Relaxed structures from a DFT study of these cases:
- (cyclopentadienyl)tris(dimethylamido)hafnium adsorbed on a full inhibitor layer of HCOOH (bound by HCOOH + OH* → CHO2* + H2O; 4.1 per nm²) on amorphous SiO2 with 4.1 OH per nm²
- the reaction [CHO2]* + HfCp(NMe2)3 → NMe2* + [CHO2]Hf(C5H5)(NMe2)2 (HfCp(NMe2)3 = (cyclopentadienyl)tris(dimethylamido)hafnium) at a full inhibitor layer of HCOOH (bound by HCOOH + OH* → CHO2* + H2O; 4.1 per nm²) on amorphous SiO2 with 4.1 OH per nm²
- (cyclopentadienyl)tris(dimethylamido)hafnium adsorbed on a full inhibitor layer of HCOOH (bound by HCOOH + OH* → CHO2* + H2O; 4.1 per nm²), less one molecule per cell, on amorphous SiO2 with 4.1 OH per nm²
- the reaction O-H* + HfCp(NMe2)3 → O-Hf(C5H5)(NMe2)2* + HNMe2 (HfCp(NMe2)3 = (cyclopentadienyl)tris(dimethylamido)hafnium) at a full inhibitor layer of HCOOH (bound by HCOOH + OH* → CHO2* + H2O; 4.1 per nm²), less one molecule per cell, on amorphous SiO2 with 4.1 OH per nm²
- the reaction [CHO2]* + HfCp(NMe2)3 → NMe2* + [CHO2]Hf(C5H5)(NMe2)2 (HfCp(NMe2)3 = (cyclopentadienyl)tris(dimethylamido)hafnium) at a full inhibitor layer of HCOOH (bound by HCOOH + OH* → CHO2* + H2O; 4.1 per nm²), less one molecule per cell, on amorphous SiO2 with 4.1 OH per nm²

They can include metastable forms and reference structures, such as a clean host or a free molecule. Learned potentials proposed many of the starting structures, and made any amorphous part.

A slab (C17H35HfN3O66Si29), relaxed in r2SCAN+rVV10 with the first 34 atoms held:
151
Lattice="12.0481 0 0 -0.1842 12.0409 0 0 0 30" pbc="T T F"
H 6.495 8.504 6
H 1.397 2.37 6.221
H 5.891 4.253 6.189
H 11.44 11.547 6.236
O 0.269 11.591 6.618
O 0.771 2.226 6.933
O 8.161 3.645 7.092
H 10.633 4.226 7.212
Si 6.606 3.958 7.436
Si 6.571 8.685 7.449
Si 0.771 0.764 7.654
O 7.192 10.182 7.744
H 2.94 4.14 7.884
Si 9.444 3.98 8.027
O 5.941 2.668 8.148
O 7.549 7.546 8.092
O 5.076 8.57 8.086
O 2.237 0.405 8.21
O 6.488 5.182 8.481
O 9.145 0.083 8.704
O 11.695 0.874 8.784
O 9.067 5.368 8.81
O 3.884 10.753 8.875
O 9.703 2.679 8.951
Si 7.654 6.183 8.968
Si 7.948 10.878 9.001
Si 3.326 0.06 9.346
Si 10.2 1.178 9.301
Si 4.285 9.267 9.312
O 8.806 9.659 9.647
O 2.968 8.441 9.835
O 6.863 11.426 10.101
O 5.329 9.28 10.562
O 2.308 11.819 10.685
Si 3.008 4.296 9.328
O 3.016 5.893 9.442
O 4.471 1.163 9.655
Si 5.355 2.515 9.66
O 4.376 3.745 9.987
O 1.797 3.606 10.158
O 7.315 6.436 10.526
Si 2.857 7.016 10.559
O 6.523 2.618 10.79
O 10.32 1.1 10.907
Si 9.19 9.48 11.223
O 1.409 6.791 11.255
O 11.719 3.272 11.541
O 10.658 10.027 11.544
O 4.14 7.017 11.563
Si 1.289 3.314 11.672
O 9.003 7.962 11.727
Si 7.096 11.482 11.705
O 9.015 3.185 11.765
Si 10.431 2.379 11.906
Si 4.968 8.385 11.912
Si 7.582 2.446 12
Si 7.668 7.071 11.96
Si 1.995 0.285 12.139
O 7.911 0.865 12.096
O 8.161 10.359 12.09
O 1.952 1.923 12.213
O 0.303 11.819 12.33
O 6.403 7.942 12.519
O 1.662 4.585 12.643
Si 1.157 6.136 12.718
O 5.832 11.266 12.696
Si 11.396 10.644 12.845
O 3.975 9.219 12.872
O 8.005 5.946 13.071
O 2.758 11.583 13.227
O 11.672 6.191 13.276
O 10.674 1.878 13.415
O 0.192 9.387 13.414
O 7.067 2.819 13.494
O 1.909 7.196 13.707
O 10.341 11.315 13.916
Si 3.342 10.256 13.95
Si 5.887 11.295 14.333
Si 1.132 8.484 14.374
Si 10.224 0.771 14.486
Si 8.384 6.015 14.636
O 7.186 10.345 14.736
O 6.142 0.766 14.835
Si 7.281 1.901 14.823
Si 11.271 6.545 14.823
O 8.697 1.11 14.901
O 5.562 5.359 14.913
O 9.709 6.918 14.86
O 2.279 9.477 14.897
O 4.544 10.674 14.934
O 8.771 4.49 15.133
O 1.018 0.366 15.287
O 0.101 7.779 15.421
C 5.919 6.362 15.463
O 7.199 6.792 15.486
O 11.619 5.179 15.664
O 11.016 1.046 15.912
H 5.27 7.052 16.016
C 7.569 10.173 16.01
C 0.279 0.83 16.112
H 8.382 9.447 16.111
O 7.059 2.759 16.193
H 5.014 2.569 16.388
C 9.16 4.31 16.436
H 9.568 3.306 16.585
C 5.885 3.091 16.811
H 10.555 10.261 16.753
C 0.114 4.973 16.893
O 7.063 10.764 16.926
H 0.573 1.136 17.122
H 9.788 7.943 17.222
O 0.294 3.872 17.31
O 9.087 5.167 17.263
H 0.359 5.902 17.428
H 4.728 8.91 17.48
O 5.854 3.861 17.713
C 10.49 10.435 17.846
H 10.305 11.497 18.002
H 8.613 0.911 18.059
H 11.491 10.198 18.246
C 9.753 8.224 18.286
H 4.864 10.457 18.311
H 6.007 6.952 18.366
C 4.887 9.378 18.469
N 9.465 9.635 18.463
H 6.019 0.496 18.562
H 10.73 7.954 18.721
H 8.998 7.596 18.761
C 8.193 0.613 19.009
N 6.127 8.951 19.078
H 4.019 9.103 19.088
C 6.824 0.397 19.274
C 6.087 7.519 19.308
Hf 7.759 10.141 19.517
H 6.986 7.179 19.822
H 5.218 7.233 19.921
C 8.915 0.359 20.2
H 9.986 0.425 20.323
C 6.696 0 20.626
H 10.365 9.13 20.887
N 8.288 9.024 21.145
H 5.589 11.793 21.13
C 7.806 12.023 21.199
C 9.633 8.901 21.662
H 6.301 8.825 21.797
H 9.828 7.882 22.03
C 7.319 8.724 22.179
H 8.046 11.751 22.216
H 7.437 7.695 22.55
H 9.812 9.584 22.51
H 7.423 9.391 23.051

A slab (C17H35HfN3O66Si29), relaxed in r2SCAN+rVV10 with the first 34 atoms held:
151
Lattice="12.0481 0 0 -0.1842 12.0409 0 0 0 30" pbc="T T F"
H 6.495 8.504 6
H 1.397 2.37 6.221
H 5.891 4.253 6.189
H 11.44 11.547 6.236
O 0.269 11.591 6.618
O 0.771 2.226 6.933
O 8.161 3.645 7.092
H 10.633 4.226 7.212
Si 6.606 3.958 7.436
Si 6.571 8.685 7.449
Si 0.771 0.764 7.654
O 7.192 10.182 7.744
H 2.94 4.14 7.884
Si 9.444 3.98 8.027
O 5.941 2.668 8.148
O 7.549 7.546 8.092
O 5.076 8.57 8.086
O 2.237 0.405 8.21
O 6.488 5.182 8.481
O 9.145 0.083 8.704
O 11.695 0.874 8.784
O 9.067 5.368 8.81
O 3.884 10.753 8.875
O 9.703 2.679 8.951
Si 7.654 6.183 8.968
Si 7.948 10.878 9.001
Si 3.326 0.06 9.346
Si 10.2 1.178 9.301
Si 4.285 9.267 9.312
O 8.806 9.659 9.647
O 2.968 8.441 9.835
O 6.863 11.426 10.101
O 5.329 9.28 10.562
O 2.308 11.819 10.685
Si 3.012 4.298 9.328
O 3.022 5.895 9.444
O 4.472 1.162 9.656
Si 5.357 2.515 9.661
O 4.378 3.746 9.987
O 1.8 3.61 10.156
O 7.314 6.435 10.526
Si 2.858 7.017 10.561
O 6.529 2.621 10.787
O 10.321 1.099 10.907
Si 9.188 9.48 11.223
O 1.409 6.788 11.255
O 11.721 3.275 11.536
O 10.657 10.025 11.538
O 4.138 7.021 11.568
Si 1.292 3.316 11.67
O 9.002 7.962 11.728
Si 7.094 11.482 11.706
O 9.022 3.181 11.774
Si 10.439 2.376 11.908
Si 4.97 8.388 11.915
Si 7.584 2.448 12
Si 7.669 7.07 11.958
Si 1.992 0.288 12.137
O 7.908 0.866 12.094
O 8.161 10.359 12.094
O 1.952 1.924 12.209
O 0.301 11.82 12.323
O 6.404 7.938 12.519
O 1.666 4.584 12.644
Si 1.161 6.134 12.72
O 5.833 11.264 12.701
Si 11.399 10.64 12.837
O 3.984 9.224 12.88
O 8.01 5.941 13.065
O 2.753 11.585 13.223
O 11.678 6.182 13.285
O 10.703 1.871 13.413
O 0.201 9.386 13.4
O 7.065 2.827 13.491
O 1.915 7.198 13.705
O 10.347 11.305 13.916
Si 3.342 10.264 13.951
Si 5.885 11.301 14.339
Si 1.138 8.487 14.368
Si 10.23 0.767 14.478
Si 8.397 6.006 14.626
O 6.14 0.777 14.827
Si 7.285 1.903 14.816
Si 11.28 6.549 14.83
O 7.136 10.321 14.773
O 8.704 1.121 14.866
O 9.714 6.916 14.861
O 2.279 9.483 14.895
O 4.532 10.698 14.941
O 5.582 5.31 14.965
O 8.792 4.483 15.127
O 1.041 0.479 15.251
O 0.106 7.788 15.413
C 5.939 6.319 15.501
O 7.211 6.772 15.484
O 11.631 5.194 15.689
O 11.008 1.008 15.921
C 7.699 10.258 16.001
C 0.285 0.868 16.099
H 5.295 7 16.071
H 8.352 9.379 16.075
O 7.076 2.763 16.189
C 9.173 4.305 16.429
H 5.056 2.471 16.48
H 9.576 3.301 16.588
C 5.922 3.026 16.866
C 0.107 5.032 16.935
O 7.515 11.058 16.87
H 0.571 1.16 17.116
H 10.336 10.304 17.06
O 9.099 5.166 17.255
H 9.496 7.746 17.314
O 0.289 3.945 17.387
H 0.326 5.98 17.448
O 5.9 3.781 17.784
C 10.582 9.625 17.863
C 10.149 8.283 17.985
H 5.633 9.178 18.078
H 6.783 6.979 18.158
H 10.039 0.154 18.255
H 8.546 1.048 18.523
C 9.385 0.547 19.03
C 11.391 9.928 18.985
C 6.014 9.374 19.096
C 7.086 7.244 19.182
C 10.685 7.761 19.184
H 6.149 10.452 19.19
H 11.853 10.881 19.197
N 7.255 8.674 19.344
H 8.009 6.701 19.39
H 9.934 1.322 19.589
H 10.519 6.765 19.571
C 11.456 8.778 19.801
H 5.227 9.056 19.796
H 6.313 6.851 19.858
Hf 9.02 9.519 19.911
N 8.732 11.539 19.906
H 7.169 0.551 20.471
H -0.066 8.692 20.74
C 8.045 0.064 20.926
H 8.566 0.829 21.52
H 7.502 11.332 21.608
N 8.978 9.121 21.91
H 7.38 7.77 21.976
H 10.576 10.452 22.226
C 8.122 8.215 22.64
C 9.96 9.735 22.778
H 8.692 7.399 23.111
H 10.634 8.994 23.238
H 7.584 8.735 23.448
H 9.478 10.287 23.598

A slab (C17H35HfN3O66Si29), relaxed in r2SCAN+rVV10 with the first 34 atoms held:
151
Lattice="12.0481 0 0 -0.1842 12.0409 0 0 0 30" pbc="T T F"
H 6.495 8.504 6
H 1.397 2.37 6.221
H 5.891 4.253 6.189
H 11.44 11.547 6.236
O 0.269 11.591 6.618
O 0.771 2.226 6.933
O 8.161 3.645 7.092
H 10.633 4.226 7.212
Si 6.606 3.958 7.436
Si 6.571 8.685 7.449
Si 0.771 0.764 7.654
O 7.192 10.182 7.744
H 2.94 4.14 7.884
Si 9.444 3.98 8.027
O 5.941 2.668 8.148
O 7.549 7.546 8.092
O 5.076 8.57 8.086
O 2.237 0.405 8.21
O 6.488 5.182 8.481
O 9.145 0.083 8.704
O 11.695 0.874 8.784
O 9.067 5.368 8.81
O 3.884 10.753 8.875
O 9.703 2.679 8.951
Si 7.654 6.183 8.968
Si 7.948 10.878 9.001
Si 3.326 0.06 9.346
Si 10.2 1.178 9.301
Si 4.285 9.267 9.312
O 8.806 9.659 9.647
O 2.968 8.441 9.835
O 6.863 11.426 10.101
O 5.329 9.28 10.562
O 2.308 11.819 10.685
Si 3.004 4.295 9.327
O 3.011 5.893 9.442
O 4.473 1.162 9.658
Si 5.355 2.519 9.663
O 4.371 3.745 9.986
O 1.79 3.605 10.152
O 7.316 6.441 10.527
Si 2.861 7.016 10.56
O 6.52 2.64 10.799
O 10.309 1.095 10.908
Si 9.202 9.482 11.216
O 1.414 6.795 11.261
O 11.713 3.27 11.538
O 10.681 10.012 11.505
O 4.149 7.013 11.558
Si 1.284 3.311 11.667
O 9.003 7.969 11.733
Si 7.098 11.474 11.708
O 9.015 3.175 11.801
Si 10.434 2.367 11.915
Si 4.963 8.388 11.911
Si 7.568 2.453 12.02
Si 7.662 7.086 11.957
Si 2.002 0.288 12.139
O 7.876 0.871 12.099
O 8.197 10.379 12.088
O 1.949 1.924 12.21
O 0.314 11.808 12.318
O 6.406 7.965 12.519
O 1.66 4.58 12.64
Si 1.161 6.13 12.718
O 5.858 11.207 12.715
Si 11.416 10.62 12.811
O 3.95 9.214 12.856
O 7.99 5.965 13.077
O 2.773 11.598 13.227
O 11.669 6.185 13.268
O 10.717 1.844 13.411
O 0.212 9.359 13.364
O 7.054 2.827 13.52
O 1.909 7.179 13.72
Si 3.343 10.259 13.941
O 10.361 11.27 13.892
Si 1.136 8.48 14.36
Si 5.905 11.264 14.355
Si 10.23 0.724 14.455
Si 8.377 6.021 14.634
O 6.125 0.751 14.811
O 8.702 1.079 14.815
Si 7.282 1.86 14.813
O 5.334 5.832 14.791
Si 11.279 6.541 14.813
O 7.244 10.432 14.82
O 9.714 6.893 14.889
O 2.264 9.494 14.883
O 4.553 10.636 14.929
O 8.761 4.478 15.091
O 1.016 0.407 15.243
O 0.077 7.801 15.401
C 5.889 6.629 15.487
O 7.241 6.78 15.543
O 11.669 5.178 15.651
O 10.991 0.967 15.911
H 8.574 9.524 16.02
C 7.529 9.861 16.017
C 0.266 0.812 16.088
O 7.052 2.717 16.207
H 3.081 7.122 16.181
H 5.409 7.326 16.188
C 9.206 4.227 16.346
H 9.639 3.222 16.416
C 0.026 4.978 16.93
O 6.757 9.727 16.914
H 4.551 4.615 17.013
H 0.559 1.101 17.103
H 4.108 9.294 17.069
O 9.156 5.018 17.244
C 2.757 6.992 17.228
O 0.327 3.892 17.321
H 1.777 7.488 17.324
C 7.095 2.051 17.401
H 2.603 5.92 17.385
O 7.43 0.907 17.508
H 0.048 5.891 17.538
H 6.874 5.69 17.864
C 4.961 4.535 18.009
C 3.782 8.975 18.066
H 6.802 2.718 18.217
N 3.699 7.531 18.18
H 2.8 9.444 18.246
C 6.183 5.106 18.453
H 4.492 9.376 18.789
H 3.442 3.316 19.079
C 4.388 3.839 19.093
H 6.839 7.891 19.162
Hf 4.424 6.356 19.695
C 6.368 4.745 19.808
H 6.664 9.349 20.124
C 5.252 3.975 20.209
C 6.692 8.252 20.186
H 7.202 5.036 20.43
H 0.937 7.03 20.544
H 2.379 8.058 20.509
N 2.777 6.008 20.844
N 5.472 7.719 20.763
H 7.58 7.974 20.775
C 1.931 7.184 20.992
H 1.176 4.647 21.07
H 5.092 3.564 21.195
H 2.784 3.98 21.39
C 2.168 4.871 21.493
H 1.775 7.434 22.052
C 5.263 8.201 22.11
H 5.187 9.298 22.134
H 4.344 7.786 22.527
H 2.022 5.057 22.568
H 6.094 7.921 22.776

A slab (C6H12O66Si29), relaxed in r2SCAN+rVV10 with the first 34 atoms held:
113
Lattice="12.0481 0 0 -0.1842 12.0409 0 0 0 25" pbc="T T F"
H 6.495 8.504 6
H 1.397 2.37 6.221
H 5.891 4.253 6.189
H 11.44 11.547 6.235
O 0.269 11.591 6.618
O 0.771 2.226 6.933
O 8.161 3.645 7.092
H 10.633 4.226 7.212
Si 6.606 3.958 7.436
Si 6.571 8.685 7.449
Si 0.771 0.764 7.654
O 7.192 10.182 7.744
H 2.94 4.14 7.884
Si 9.444 3.98 8.027
O 5.941 2.668 8.148
O 7.549 7.546 8.092
O 5.076 8.57 8.086
O 2.237 0.405 8.21
O 6.488 5.182 8.481
O 9.145 0.083 8.704
O 11.695 0.874 8.784
O 9.067 5.368 8.81
O 3.884 10.753 8.875
O 9.703 2.679 8.951
Si 7.654 6.183 8.968
Si 7.948 10.878 9.001
Si 3.326 0.06 9.347
Si 10.2 1.178 9.301
Si 4.285 9.267 9.312
O 8.806 9.659 9.647
O 2.968 8.441 9.835
O 6.863 11.426 10.101
O 5.329 9.28 10.562
O 2.308 11.819 10.685
Si 3.01 4.298 9.327
O 3.027 5.895 9.438
O 4.472 1.161 9.655
Si 5.354 2.515 9.658
O 4.375 3.743 9.988
O 1.796 3.617 10.16
O 7.319 6.435 10.528
Si 2.863 7.016 10.556
O 6.529 2.62 10.778
O 10.32 1.097 10.907
O 1.412 6.789 11.244
Si 9.191 9.479 11.221
O 11.719 3.27 11.539
O 10.661 10.026 11.532
O 4.141 7.019 11.565
Si 1.288 3.317 11.673
O 9.006 7.963 11.728
Si 7.097 11.481 11.707
O 9.02 3.184 11.76
Si 10.433 2.376 11.907
Si 4.972 8.385 11.914
Si 7.585 2.449 11.988
Si 7.673 7.07 11.962
Si 1.993 0.289 12.137
O 7.909 0.868 12.089
O 8.165 10.359 12.093
O 1.954 1.927 12.209
O 0.3 11.825 12.322
O 6.408 7.941 12.519
O 1.649 4.589 12.648
Si 1.15 6.141 12.706
O 5.844 11.26 12.711
Si 11.393 10.648 12.833
O 3.981 9.221 12.875
O 8.017 5.947 13.073
O 2.754 11.584 13.225
O 11.659 6.217 13.251
O 10.678 1.876 13.417
O 0.191 9.395 13.406
O 7.062 2.833 13.474
O 1.902 7.198 13.7
Si 3.344 10.261 13.948
O 10.332 11.311 13.901
Si 5.884 11.314 14.349
Si 1.13 8.488 14.363
Si 10.207 0.766 14.475
Si 8.405 5.965 14.635
O 6.117 0.797 14.822
Si 7.267 1.919 14.804
Si 11.275 6.546 14.807
O 7.18 10.396 14.811
O 8.68 1.118 14.873
O 5.566 5.262 14.868
O 9.709 6.894 14.889
O 2.277 9.479 14.891
O 4.537 10.687 14.938
O 8.848 4.432 15.071
O 1.008 0.454 15.238
O 0.094 7.786 15.411
O 11.666 5.168 15.611
C 5.945 6.165 15.555
O 7.213 6.638 15.553
O 10.982 0.995 15.921
C 0.26 0.844 16.093
C 7.602 10.317 16.094
O 7.043 2.813 16.152
H 8.422 9.591 16.18
H 5.329 6.724 16.269
C 9.24 4.22 16.365
H 9.634 3.206 16.491
H 5.203 2.115 16.759
C 0.208 4.922 16.806
C 5.928 2.921 16.934
O 7.142 10.955 16.995
H 0.555 1.123 17.109
O 0.381 3.808 17.191
O 9.188 5.057 17.214
H 0.499 5.83 17.352
O 5.806 3.805 17.717

A slab (C6H12O66Si29), relaxed in r2SCAN+rVV10 with the first 34 atoms held:
113
Lattice="12.0481 0 0 -0.1842 12.0409 0 0 0 25" pbc="T T F"
H 6.495 8.504 6
H 1.397 2.37 6.221
H 5.891 4.253 6.189
H 11.44 11.547 6.235
O 0.269 11.591 6.618
O 0.771 2.226 6.933
O 8.161 3.645 7.092
H 10.633 4.226 7.212
Si 6.606 3.958 7.436
Si 6.571 8.685 7.449
Si 0.771 0.764 7.654
O 7.192 10.182 7.744
H 2.94 4.14 7.884
Si 9.444 3.98 8.027
O 5.941 2.668 8.148
O 7.549 7.546 8.092
O 5.076 8.57 8.086
O 2.237 0.405 8.21
O 6.488 5.182 8.481
O 9.145 0.083 8.704
O 11.695 0.874 8.784
O 9.067 5.368 8.81
O 3.884 10.753 8.875
O 9.703 2.679 8.951
Si 7.654 6.183 8.968
Si 7.948 10.878 9.001
Si 3.326 0.06 9.347
Si 10.2 1.178 9.301
Si 4.285 9.267 9.312
O 8.806 9.659 9.647
O 2.968 8.441 9.835
O 6.863 11.426 10.101
O 5.329 9.28 10.562
O 2.308 11.819 10.685
Si 3.008 4.305 9.329
O 3.009 5.9 9.459
O 4.467 1.165 9.658
Si 5.354 2.518 9.662
O 4.376 3.75 9.983
O 1.796 3.618 10.159
O 7.328 6.441 10.53
Si 2.851 7.024 10.577
O 6.518 2.621 10.797
O 10.331 1.1 10.905
Si 9.209 9.486 11.213
O 1.408 6.799 11.286
O 11.723 3.28 11.544
O 10.685 10.043 11.484
O 4.138 7.028 11.577
O 9.021 3.193 11.729
Si 1.292 3.334 11.674
O 9.022 7.972 11.727
Si 7.112 11.479 11.706
Si 10.432 2.385 11.896
Si 4.973 8.393 11.916
Si 7.596 2.447 11.99
Si 7.683 7.087 11.96
Si 2.009 0.308 12.133
O 7.923 0.867 12.078
O 8.188 10.364 12.088
O 1.966 1.943 12.211
O 0.315 11.861 12.369
O 6.413 7.952 12.517
O 1.659 4.594 12.658
O 5.869 11.249 12.72
Si 1.157 6.147 12.757
Si 11.404 10.648 12.8
O 3.977 9.247 12.859
O 8.036 5.972 13.08
O 2.763 11.63 13.248
O 11.682 6.189 13.347
O 0.237 9.403 13.331
O 10.656 1.881 13.403
O 7.129 2.813 13.498
O 1.916 7.216 13.732
Si 3.36 10.284 13.943
O 10.327 11.29 13.854
Si 1.138 8.525 14.354
Si 5.921 11.291 14.359
Si 10.259 0.744 14.471
Si 8.431 5.985 14.634
O 6.167 0.773 14.834
Si 7.33 1.88 14.819
O 5.564 5.329 14.789
O 7.207 10.362 14.818
O 8.732 1.065 14.913
Si 11.294 6.595 14.892
O 9.716 6.922 14.934
O 2.274 9.531 14.879
O 4.558 10.686 14.935
O 8.906 4.481 15.099
H 0.038 2.678 15.291
O 0.076 7.895 15.401
C 5.959 6.148 15.563
O 7.244 6.592 15.607
O 11.277 0.841 15.746
O 11.804 5.293 15.775
C 0.046 1.887 16.054
O 7.068 2.817 16.128
C 7.601 10.292 16.116
H 8.45 9.603 16.22
H 5.359 6.651 16.329
C 9.149 4.163 16.408
O 9.852 3.245 16.696
H 5.318 2.081 16.93
O 0.711 1.907 17.04
C 6.007 2.936 16.969
O 7.086 10.904 17.002
H 8.656 4.825 17.132
C 11.773 5.314 17.14
H 0.31 4.484 17.552
O 5.888 3.892 17.669
O 11.16 6.132 17.759

A slab (C17H35HfN3O66Si29), relaxed in r2SCAN+rVV10 with the first 34 atoms held:
151
Lattice="12.0481 0 0 -0.1842 12.0409 0 0 0 30" pbc="T T F"
H 6.495 8.504 6
H 1.397 2.37 6.221
H 5.891 4.253 6.189
H 11.44 11.547 6.235
O 0.269 11.591 6.618
O 0.771 2.226 6.933
O 8.161 3.645 7.092
H 10.633 4.226 7.212
Si 6.606 3.958 7.436
Si 6.571 8.685 7.449
Si 0.771 0.764 7.654
O 7.192 10.182 7.744
H 2.94 4.14 7.884
Si 9.444 3.98 8.027
O 5.941 2.668 8.148
O 7.549 7.546 8.092
O 5.076 8.57 8.086
O 2.237 0.405 8.21
O 6.488 5.182 8.481
O 9.145 0.083 8.704
O 11.695 0.874 8.784
O 9.067 5.368 8.81
O 3.884 10.753 8.875
O 9.703 2.679 8.951
Si 7.654 6.183 8.968
Si 7.948 10.878 9.001
Si 3.326 0.06 9.346
Si 10.2 1.178 9.301
Si 4.285 9.267 9.312
O 8.806 9.659 9.647
O 2.968 8.441 9.835
O 6.863 11.426 10.101
O 5.329 9.28 10.562
O 2.308 11.819 10.685
Si 3.01 4.309 9.338
O 3 5.902 9.497
O 4.476 1.163 9.663
Si 5.363 2.517 9.664
O 4.379 3.745 9.988
O 1.793 3.631 10.169
O 7.309 6.45 10.516
Si 2.839 7.037 10.606
O 6.559 2.634 10.775
O 10.337 1.081 10.908
Si 9.206 9.469 11.205
O 1.401 6.818 11.339
O 10.698 10.005 11.4
O 11.749 3.242 11.596
O 4.119 7.056 11.612
Si 1.314 3.336 11.691
O 9.021 7.955 11.736
Si 7.117 11.475 11.709
O 9.087 3.147 11.802
Si 7.667 7.08 11.944
Si 4.974 8.412 11.934
Si 10.489 2.31 11.97
Si 7.629 2.448 11.976
Si 2.011 0.332 12.119
O 7.925 0.863 12.082
O 8.182 10.344 12.091
O 2.017 1.962 12.21
O 0.294 11.922 12.271
O 6.425 7.967 12.499
O 1.671 4.605 12.674
Si 11.439 10.66 12.676
O 5.883 11.277 12.745
Si 1.159 6.146 12.806
O 4.011 9.287 12.889
O 7.982 5.908 13.015
O 0.396 9.461 13.123
O 2.727 11.628 13.234
O 10.779 1.774 13.465
O 7.134 2.846 13.473
O 11.695 6.147 13.45
O 10.318 11.229 13.714
O 1.896 7.221 13.793
Si 3.362 10.326 13.954
Si 1.149 8.601 14.268
Si 5.891 11.368 14.379
Si 10.292 0.631 14.509
Si 8.489 5.808 14.523
O 9.282 4.357 14.745
O 5.403 5.476 14.662
Si 7.386 1.914 14.782
O 9.609 6.942 14.83
O 6.2 0.839 14.868
O 8.766 1.083 14.869
Si 11.214 6.768 14.889
O 2.285 9.549 14.885
H 0.98 0.424 15.028
H 2.131 3.695 15.014
O 7.188 10.553 15.018
O 4.515 10.815 14.957
O -0.068 8.148 15.243
O 6.233 8.533 15.293
O 2.985 1.91 15.414
C 7.168 9.27 15.422
H 0.166 10.825 15.356
C 2.101 2.734 15.561
C 5.999 5.889 15.608
O 7.362 5.961 15.684
C 0.248 11.846 15.736
H 8.126 8.994 15.885
N 11.137 0.355 16.01
C 9.701 4.002 15.971
O 7.239 2.862 16.118
O 10.516 3.134 16.125
O 11.67 5.737 16.105
H 10.097 10.436 16.206
O 1.049 2.603 16.313
H 5.224 2.489 16.44
H 5.562 6.232 16.549
H 0.826 11.821 16.658
C 6.083 3.06 16.826
H 9.231 4.559 16.791
C 10.213 11.367 16.779
H 1.818 4.831 16.972
H 9.229 11.734 17.07
C 11.426 6.107 17.399
H 2.969 0.091 17.748
O 10.681 6.997 17.695
H 10.785 11.126 17.674
O 6.06 3.804 17.756
H 8.883 1.939 17.864
H 3.236 4.259 17.872
H 2.893 1.837 17.976
C 2.216 4.666 17.97
Hf 0.04 2.349 18.073
H -0.08 5.452 18.097
C 2.637 0.885 18.434
H 2.325 5.653 18.45
N 1.208 0.792 18.723
C 9.569 2.149 18.669
N 1.357 3.806 18.764
H 9.603 4.382 18.754
H 1.085 10.725 18.855
C 9.969 3.43 19.108
H 10.108 0.129 19.4
H 3.216 0.784 19.364
C 10.237 1.196 19.463
C 0.799 11.606 19.454
H 11.809 11.48 19.747
H 2.942 3.602 20.135
C 1.862 3.809 20.128
C 10.86 3.264 20.19
C 11.036 1.889 20.406
H 1.413 11.571 20.367
H 1.721 4.785 20.619
H 1.386 3.044 20.739
H 11.337 4.063 20.734
H 11.673 1.435 21.149

A slab (C7H17NO64Si29), relaxed in r2SCAN+rVV10 with the first 34 atoms held:
118
Lattice="12.0481 0 0 -0.1842 12.0409 0 0 0 30" pbc="T T F"
H 6.495 8.504 6
H 1.397 2.37 6.221
H 5.891 4.253 6.189
H 11.44 11.547 6.235
O 0.269 11.591 6.618
O 0.771 2.226 6.933
O 8.161 3.645 7.092
H 10.633 4.226 7.212
Si 6.606 3.958 7.436
Si 6.571 8.685 7.449
Si 0.771 0.764 7.654
O 7.192 10.182 7.744
H 2.94 4.14 7.884
Si 9.444 3.98 8.027
O 5.941 2.668 8.148
O 7.549 7.546 8.092
O 5.076 8.57 8.086
O 2.237 0.405 8.21
O 6.488 5.182 8.481
O 9.145 0.083 8.704
O 11.695 0.874 8.784
O 9.067 5.368 8.81
O 3.884 10.753 8.875
O 9.703 2.679 8.951
Si 7.654 6.183 8.968
Si 7.948 10.878 9.001
Si 3.326 0.06 9.346
Si 10.2 1.178 9.301
Si 4.285 9.267 9.312
O 8.806 9.659 9.647
O 2.968 8.441 9.835
O 6.863 11.426 10.101
O 5.329 9.28 10.562
O 2.308 11.819 10.685
Si 3.003 4.301 9.331
O 3.002 5.897 9.457
O 4.47 1.164 9.661
Si 5.356 2.519 9.663
O 4.373 3.747 9.985
O 1.793 3.615 10.166
O 7.322 6.441 10.529
Si 2.847 7.022 10.574
O 6.526 2.632 10.793
O 10.315 1.085 10.908
Si 9.211 9.488 11.212
O 1.404 6.8 11.284
O 10.689 10.034 11.48
O 11.724 3.242 11.559
O 4.136 7.024 11.572
Si 1.289 3.324 11.682
O 9.015 7.973 11.728
Si 7.106 11.473 11.705
O 9.031 3.168 11.772
Si 10.439 2.343 11.937
Si 4.966 8.392 11.911
Si 7.59 2.451 12.001
Si 7.674 7.092 11.956
Si 2.008 0.307 12.13
O 7.884 0.866 12.104
O 8.193 10.37 12.087
O 1.985 1.943 12.221
O 0.313 11.867 12.346
O 6.406 7.96 12.516
O 1.649 4.594 12.66
O 5.854 11.212 12.702
Si 1.148 6.147 12.752
Si 11.395 10.664 12.794
O 3.958 9.236 12.853
O 8.011 5.982 13.087
O 11.67 6.195 13.339
O 0.247 9.424 13.324
O 2.754 11.626 13.255
O 10.68 1.843 13.439
O 7.096 2.838 13.501
O 1.906 7.215 13.73
O 10.33 11.305 13.843
Si 3.352 10.275 13.939
Si 1.131 8.529 14.341
Si 5.91 11.282 14.338
Si 10.255 0.746 14.557
Si 8.364 6.094 14.65
O 6.133 0.77 14.785
Si 7.298 1.88 14.807
O 5.473 5.626 14.773
O 7.203 10.366 14.8
H 0.912 1.006 14.883
O 8.695 1.084 14.914
Si 11.265 6.618 14.872
O 9.694 6.976 14.905
O 2.273 9.522 14.887
O 4.556 10.666 14.93
O 8.701 4.616 15.262
C 5.881 6.552 15.41
O 0.064 7.906 15.388
O 7.191 6.888 15.506
O 11.719 5.315 15.784
C 0.557 0.73 15.878
N 11.162 0.861 15.962
H 5.264 7.245 15.996
H 8.532 9.634 16.127
C 7.676 10.319 16.067
H 0.719 11.751 16.101
H 4.943 2.705 16.16
O 7.001 2.755 16.16
H 1.037 1.408 16.592
C 5.81 3.197 16.626
C 8.907 4.368 16.597
O 9.654 3.517 16.958
O 7.219 10.943 16.979
C 11.686 5.376 17.137
C 10.637 0.672 17.304
H 9.557 0.799 17.316
H 8.325 5.023 17.259
O 5.743 4.036 17.471
H 0.164 4.522 17.576
O 11.142 6.25 17.746
H 10.694 11.714 17.691
H 11.065 1.416 17.982
